Relaxed crystal structures

TaW2 (Fd-3m), relaxed in PBE:
{"group": "Fd-3m", "origin": 2, "cell": {"a": 7.49}, "sites": [["Ta", "8a", 0.125, 0.125, 0.125], ["W", "16d", 0.5, 0.5, 0.5]]}

Ta (Fd-3m), relaxed in PBE:
{"group": "Fd-3m", "origin": 2, "cell": {"a": 7.678}, "sites": [["Ta", "8a", 0.125, 0.125, 0.125], ["Ta", "16d", 0.5, 0.5, 0.5]]}

Ta2W (Fd-3m), relaxed in PBE:
{"group": "Fd-3m", "origin": 2, "cell": {"a": 7.574}, "sites": [["W", "8a", 0.125, 0.125, 0.125], ["Ta", "16d", 0.5, 0.5, 0.5]]}
